Relaxed surfaces of Sr2As (I4/mmm)

Miller indices refer to the conventional cell with roughly a = 4.9 Å, c = 17.0 Å. A slab's termination, or an adsorbate's site, needn't be the most stable one. Unless it was free, the lattice is the bulk crystal's, which may come from another functional.

A (110) slab (6 As and 12 Sr atoms), relaxed in RPBE:
18
Lattice="6.9995 0 0 -3.4998 8.5415 0 0 0 25.8993" pbc="T T F"
Sr 3.904 0 7.739
Sr 0.148 3.057 9.626
Sr 3.647 5.484 9.626
As 3.685 2.372 9.72
As 0.185 6.17 9.72
Sr 1.942 0 11.117
Sr 5.418 0 11.185
As 0.183 2.231 12.95
Sr 3.633 3.083 12.95
Sr 0.134 5.459 12.95
As 3.683 6.311 12.95
Sr 5.418 0 14.715
Sr 1.942 0 14.783
As 3.685 2.372 16.179
As 0.185 6.17 16.179
Sr 0.148 3.057 16.273
Sr 3.647 5.484 16.273
Sr 3.904 0 18.161

A (110) slab with H added as an adsorbate (6 As, 1 H and 12 Sr atoms), relaxed in RPBE with the first 13 atoms held:
19
Lattice="6.9995 0 0 -3.4998 8.5415 0 0 0 25.8993" pbc="T T F"
Sr 3.904 0 6.489
Sr 0.148 3.057 8.376
Sr 3.647 5.484 8.376
As 3.685 2.372 8.47
As 0.185 6.17 8.47
Sr 1.942 0 9.867
Sr 5.418 0 9.935
As 0.183 2.231 11.7
Sr 3.633 3.083 11.7
Sr 0.134 5.459 11.7
As 3.683 6.311 11.7
Sr 1.942 0 13.533
Sr 5.418 0 13.465
As 3.715 2.38 14.968
Sr 0.097 3.126 15.025
Sr 3.615 5.562 15.005
As 0.195 6.21 14.983
H 3.651 8.077 15.023
Sr 3.73 0.049 17.008

A (110) slab with H added as an adsorbate (6 As, 1 H and 12 Sr atoms), relaxed in RPBE with the first 13 atoms held:
19
Lattice="6.9995 0 0 -3.4998 8.5415 0 0 0 25.8993" pbc="T T F"
Sr 3.904 0 6.489
Sr 0.148 3.057 8.376
Sr 3.647 5.484 8.376
As 3.685 2.372 8.47
As 0.185 6.17 8.47
Sr 1.942 0 9.867
Sr 5.418 0 9.935
As 0.183 2.231 11.7
Sr 3.633 3.083 11.7
Sr 0.134 5.459 11.7
As 3.683 6.311 11.7
Sr 1.942 0 13.533
Sr 5.418 0 13.465
As 3.699 2.369 14.982
Sr 0.127 3.021 15.026
Sr 3.626 5.52 15.026
As 0.199 6.173 14.982
H 0.148 0 15.098
Sr 3.729 0 17.021

A (110) slab with OH added as an adsorbate (6 As, 1 H, 1 O and 12 Sr atoms), relaxed in RPBE with the first 13 atoms held:
20
Lattice="6.9995 0 0 -3.4998 8.5415 0 0 0 25.8993" pbc="T T F"
Sr 3.904 0 6.489
Sr 0.148 3.057 8.376
Sr 3.647 5.484 8.376
As 3.685 2.372 8.47
As 0.185 6.17 8.47
Sr 1.942 0 9.867
Sr 5.418 0 9.935
As 0.183 2.231 11.7
Sr 3.633 3.083 11.7
Sr 0.134 5.459 11.7
As 3.683 6.311 11.7
Sr 1.942 0 13.533
Sr 5.418 0 13.465
As 3.698 2.352 14.942
Sr 0.115 3.101 15.025
Sr 3.625 5.567 15.012
As 0.183 6.184 14.951
O 3.641 8.187 15.171
H -3.307 8.41 16.124
Sr 3.737 0.035 17.016

A (110) slab with OH added as an adsorbate (6 As, 1 H, 1 O and 12 Sr atoms), relaxed in RPBE with the first 13 atoms held:
20
Lattice="6.9995 0 0 -3.4998 8.5415 0 0 0 25.8993" pbc="T T F"
Sr 3.904 0 6.489
Sr 0.148 3.057 8.376
Sr 3.647 5.484 8.376
As 3.685 2.372 8.47
As 0.185 6.17 8.47
Sr 1.942 0 9.867
Sr 5.418 0 9.935
As 0.183 2.231 11.7
Sr 3.633 3.083 11.7
Sr 0.134 5.459 11.7
As 3.683 6.311 11.7
Sr 1.942 0 13.533
Sr 5.418 0 13.465
As 3.647 2.371 14.836
Sr 3.54 5.455 14.934
As 0.275 6.277 14.988
Sr 0.045 3.088 15.403
Sr 4.605 0.385 16.967
O -0.655 1.947 17.473
H 0.034 1.778 18.134

A (103) slab (16 As and 32 Sr atoms), relaxed in r2SCAN+rVV10 with the first 18 atoms held:
48
Lattice="4.7981 0 0 0 22.1442 0 0 0 29.9846" pbc="T T F"
As 2.399 0.15 12.808
As 0 11.222 12.808
Sr 0 7.953 13.169
Sr 2.399 19.025 13.169
As 0 4.684 13.53
As 2.399 15.756 13.53
Sr 2.399 2.519 14.835
Sr 0 13.591 14.835
Sr 2.399 6.394 14.992
Sr 0 17.466 14.992
Sr 2.399 10.268 15.149
Sr 0 21.34 15.149
As 0 8.103 16.454
As 2.399 19.175 16.454
Sr 0 4.834 16.815
Sr 2.399 15.906 16.815
As 0 1.565 17.176
As 2.399 12.638 17.176
Sr 2.399 19.875 7.418
Sr 0 1.602 7.795
Sr 0 5.36 8.222
Sr 2.399 15.792 8.32
Sr 0 11.365 8.791
As 2.399 3.406 9.011
As 0 14.29 9.478
As 0 7.624 10.12
As 2.399 18.481 10.073
Sr 0 20.561 10.796
Sr 2.399 9.423 11.023
Sr 2.399 5.602 11.286
Sr 0 16.664 11.346
Sr 2.399 13.237 11.517
Sr 0 2.14 11.616
Sr 2.399 21.72 18.369
Sr 0 10.623 18.467
Sr 2.399 7.196 18.639
Sr 0 18.258 18.699
Sr 0 14.436 18.961
Sr 2.399 3.298 19.188
As 0 5.378 19.911
As 2.399 16.236 19.865
As 2.399 9.57 20.506
As 0 20.453 20.974
Sr 2.399 12.495 21.193
Sr 0 8.068 21.665
Sr 2.399 18.499 21.762
Sr 2.399 0.114 22.189
Sr 0 3.984 22.566

A (103) slab (24 As and 48 Sr atoms), relaxed in r2SCAN+rVV10 with the first 18 atoms held:
72
Lattice="4.7981 0 0 0 22.1442 0 0 0 37.2768" pbc="T T F"
As 0 8.103 16.454
As 2.399 19.175 16.454
Sr 0 4.834 16.815
Sr 2.399 15.906 16.815
As 0 1.565 17.176
As 2.399 12.638 17.176
Sr 0 10.472 18.481
Sr 2.399 21.545 18.481
Sr 2.399 3.275 18.638
Sr 0 14.347 18.638
Sr 2.399 7.149 18.796
Sr 0 18.221 18.796
As 0 4.984 20.101
As 2.399 16.056 20.101
Sr 0 1.715 20.461
Sr 2.399 12.787 20.461
As 2.399 9.519 20.822
As 0 20.591 20.822
Sr 2.399 19.867 7.345
Sr 0 1.573 7.768
Sr 0 5.294 8.247
Sr 2.399 15.871 8.321
Sr 0 11.591 8.497
As 2.399 3.355 9.067
As 0 14.383 9.501
As 2.399 18.519 10.052
As 0 7.516 10.159
Sr 0 20.582 10.671
Sr 2.399 9.388 10.793
Sr 2.399 5.584 11.355
Sr 0 16.713 11.406
Sr 2.399 13.251 11.471
Sr 0 2.183 11.574
As 2.399 0.218 12.803
As 0 11.246 12.788
Sr 2.399 19.214 13.086
Sr 0 8.125 13.154
As 0 4.627 13.602
As 2.399 15.745 13.626
Sr 0 13.654 14.781
Sr 2.399 2.55 14.851
Sr 2.399 6.443 15.028
Sr 2.399 10.383 14.984
Sr 0 17.534 15.036
Sr 0 21.43 15
Sr 2.399 0.087 22.241
Sr 0 11.179 22.249
Sr 0 7.238 22.293
Sr 2.399 18.336 22.277
Sr 0 15.072 22.426
Sr 2.399 3.968 22.495
As 0 1.876 23.65
As 2.399 12.995 23.675
Sr 2.399 9.497 24.123
Sr 0 20.552 24.191
As 2.399 6.376 24.489
As 0 17.404 24.474
Sr 2.399 15.439 25.703
Sr 0 4.371 25.806
Sr 2.399 0.909 25.871
Sr 0 12.038 25.921
Sr 0 8.233 26.483
Sr 2.399 19.184 26.605
As 2.399 10.106 27.118
As 0 21.247 27.225
As 2.399 3.238 27.776
As 0 14.267 28.21
Sr 2.399 6.03 28.78
Sr 0 1.751 28.955
Sr 2.399 12.328 29.029
Sr 2.399 16.049 29.509
Sr 0 19.898 29.932

A (110) slab (10 As and 20 Sr atoms), relaxed in r2SCAN+rVV10:
30
Lattice="6.7856 0 0 -3.3928 8.4138 0 0 0 32.364" pbc="T T F"
Sr 3.255 0 7.662
Sr -0.106 3 9.51
Sr 3.286 5.414 9.51
As 3.279 2.339 9.649
As -0.114 6.075 9.649
Sr 1.593 0 11.028
Sr 4.971 0 11.013
As -0.112 2.225 12.782
Sr 3.283 3.043 12.809
Sr -0.11 5.371 12.809
As 3.28 6.189 12.782
Sr 1.581 0 14.475
Sr 4.98 0 14.471
As 3.28 2.252 16.182
Sr -0.115 3.036 16.182
Sr 3.277 5.377 16.182
As -0.113 6.161 16.182
Sr 1.581 0 17.889
Sr 4.98 0 17.893
As -0.112 2.225 19.582
Sr 3.283 3.043 19.555
Sr -0.11 5.371 19.555
As 3.28 6.189 19.582
Sr 1.593 0 21.336
Sr 4.971 0 21.351
As 3.279 2.339 22.715
As -0.114 6.075 22.715
Sr -0.106 3 22.854
Sr 3.286 5.414 22.854
Sr 3.255 0 24.702

A (101) slab (12 As and 24 Sr atoms), relaxed in r2SCAN+rVV10 with the first 14 atoms held:
36
Lattice="4.7981 0 0 0 17.4982 0 0 0 29.2427" pbc="T T F"
Sr 0 7.433 12.314
Sr 2.399 16.183 12.314
Sr 0 1.614 13.15
Sr 2.399 10.363 13.15
As 0 4.612 14.005
As 2.399 13.362 14.005
Sr 2.399 6.776 14.621
Sr 0 15.525 14.621
As 2.399 0.19 15.238
As 0 8.939 15.238
Sr 2.399 3.188 16.093
Sr 0 11.937 16.093
Sr 0 6.118 16.928
Sr 2.399 14.867 16.928
Sr 2.399 15.143 6.746
Sr 0 2.783 8.944
Sr 2.399 11.515 9.007
Sr 2.399 7.607 9.417
Sr 0 16.626 9.613
As 2.399 14.472 9.709
As 0 5.658 9.768
As 2.399 1.467 10.651
As 0 10.226 10.664
Sr 2.399 4.478 11.61
Sr 0 13.251 11.595
Sr 0 0.324 17.632
Sr 2.399 9.049 17.648
As 0 3.335 18.591
As 2.399 12.075 18.579
As 0 7.829 19.534
As 2.399 16.642 19.474
Sr 2.399 5.675 19.63
Sr 0 14.693 19.826
Sr 0 10.785 20.235
Sr 2.399 2.019 20.299
Sr 0 7.157 22.497

A (101) slab (6 As and 12 Sr atoms), relaxed in r2SCAN+rVV10 with the first 6 atoms held:
18
Lattice="4.7981 0 0 -2.3991 8.7491 0 0 0 28.4074" pbc="T T F"
Sr 0 7.433 12.314
Sr 0 1.614 13.15
As 0 4.612 14.005
Sr 2.399 6.776 14.621
As 2.399 0.19 15.238
Sr 2.399 3.188 16.093
Sr 0 6.547 6.748
Sr 0.001 2.759 8.883
Sr 2.399 7.868 9.634
As 0 5.709 9.68
As 2.399 1.477 10.649
Sr 2.399 4.488 11.583
Sr 0 5.961 17.14
Sr 0 0.259 17.623
As 0 3.243 18.619
As 0 7.856 19.538
Sr 2.399 5.993 20.046
Sr 2.399 2.017 20.22

A (103) slab (8 As and 16 Sr atoms), relaxed in r2SCAN+rVV10 with the first 9 atoms held:
24
Lattice="4.7981 0 0 -2.3991 11.0721 0 0 0 29.8274" pbc="T T F"
As 2.399 0.15 12.808
Sr 0 7.953 13.169
As 0 4.684 13.53
Sr 2.399 2.519 14.835
Sr 2.399 6.394 14.992
Sr 2.399 10.268 15.149
As 0 8.103 16.454
Sr 0 4.834 16.815
As 0 1.565 17.176
Sr 0 8.946 7.441
Sr 0 1.481 7.839
Sr 0 5.133 8.217
As 2.399 3.224 9.147
As 0 7.481 10.108
Sr 2.399 9.521 10.863
Sr 2.399 5.56 11.297
Sr 0 2.147 11.61
Sr 0 10.641 18.468
Sr 2.399 7.182 18.601
Sr 2.399 3.442 19.086
As 0 5.295 19.874
As 2.399 9.483 20.564
Sr 0 1.318 21.265
Sr 0 7.874 21.547

A (103) slab (12 As and 24 Sr atoms), relaxed in r2SCAN+rVV10 with the first 9 atoms held:
36
Lattice="4.7981 0 0 -2.3991 11.0721 0 0 0 37.1197" pbc="T T F"
As 0 8.103 16.454
Sr 0 4.834 16.815
As 0 1.565 17.176
Sr 0 10.472 18.481
Sr 2.399 3.275 18.638
Sr 2.399 7.149 18.796
As 0 4.984 20.101
Sr 0 1.715 20.461
As 2.399 9.519 20.822
Sr 0 8.93 7.376
Sr 0 1.491 7.828
Sr 0 5.142 8.23
As 2.399 3.241 9.183
As 0 7.503 10.093
Sr 2.399 9.531 10.751
Sr 2.399 5.592 11.338
Sr 0 2.186 11.585
As 2.399 0.197 12.837
Sr 0 8.13 13.117
As 0 4.652 13.585
Sr 2.399 2.548 14.855
Sr 2.399 6.443 15.017
Sr 2.399 10.352 15.017
Sr 2.399 0.071 22.223
Sr 0 7.22 22.327
Sr 2.399 3.964 22.493
As 0 1.907 23.627
Sr 2.399 9.465 24.176
As 2.399 6.348 24.509
Sr 2.399 0.941 25.811
Sr 0 4.397 25.824
Sr 0 8.3 26.647
As 2.399 10.194 27.155
As 2.399 3.188 27.836
Sr 0 1.614 28.857
Sr 2.399 5.949 28.895

A (107) slab (20 As and 40 Sr atoms), relaxed in r2SCAN+rVV10 with the first 22 atoms held:
60
Lattice="4.7981 0 0 0 37.5666 0 0 0 26.1464" pbc="T T F"
As 0 7.051 11.062
As 2.399 25.834 11.062
Sr 2.399 4.549 11.424
Sr 0 23.333 11.424
Sr 0 10.204 11.999
Sr 2.399 28.987 11.999
Sr 2.399 15.858 12.573
Sr 0 34.641 12.573
As 0 13.356 12.935
As 2.399 32.139 12.935
Sr 2.399 8.059 13.073
Sr 0 26.842 13.073
As 0 2.761 13.211
As 2.399 21.545 13.211
Sr 2.399 0.259 13.573
Sr 0 19.043 13.573
Sr 0 5.914 14.148
Sr 2.399 24.697 14.148
Sr 2.399 11.568 14.722
Sr 0 30.351 14.722
As 0 9.066 15.084
As 2.399 27.85 15.084
Sr 2.399 0.724 7.194
Sr 0 13.299 7.314
Sr 2.399 31.997 7.258
Sr 0 5.097 8.38
Sr 2.399 23.698 8.356
As 2.399 3.217 8.793
As 0 21.915 8.846
Sr 2.399 16.743 8.909
Sr 0 35.404 8.896
As 0 10.989 9.079
As 2.399 29.704 9.065
Sr 2.399 8.907 9.209
Sr 0 27.616 9.268
Sr 2.399 20.25 10.332
Sr 0 1.381 10.389
Sr 2.399 12.606 10.629
Sr 0 31.344 10.575
As 2.399 36.52 10.724
As 0 17.625 10.766
As 2.399 17.276 15.38
As 0 35.947 15.423
Sr 0 22.295 15.518
Sr 2.399 3.557 15.572
Sr 0 14.65 15.815
Sr 2.399 33.52 15.757
Sr 2.399 7.285 16.878
Sr 0 25.993 16.937
As 0 5.197 17.081
As 2.399 23.912 17.068
Sr 0 18.158 17.237
As 2.399 12.986 17.3
Sr 2.399 37.064 17.25
As 0 31.683 17.354
Sr 0 11.202 17.791
Sr 2.399 29.804 17.767
Sr 2.399 21.602 18.832
Sr 0 2.904 18.888
Sr 0 34.177 18.952

A (001) slab (4 As and 8 Sr atoms), relaxed in r2SCAN+rVV10:
12
Lattice="4.7981 0 0 0 4.7981 0 0 0 29.9064" pbc="T T F"
Sr 0 0 7.74
As 2.399 2.399 8.49
Sr 2.399 0 10.724
Sr 0 2.399 10.724
As 2.399 2.399 13.001
Sr 0 0 13.79
Sr 2.399 2.399 16.116
As 0 0 16.905
Sr 2.399 0 19.182
Sr 0 2.399 19.182
As 0 0 21.416
Sr 2.399 2.399 22.166
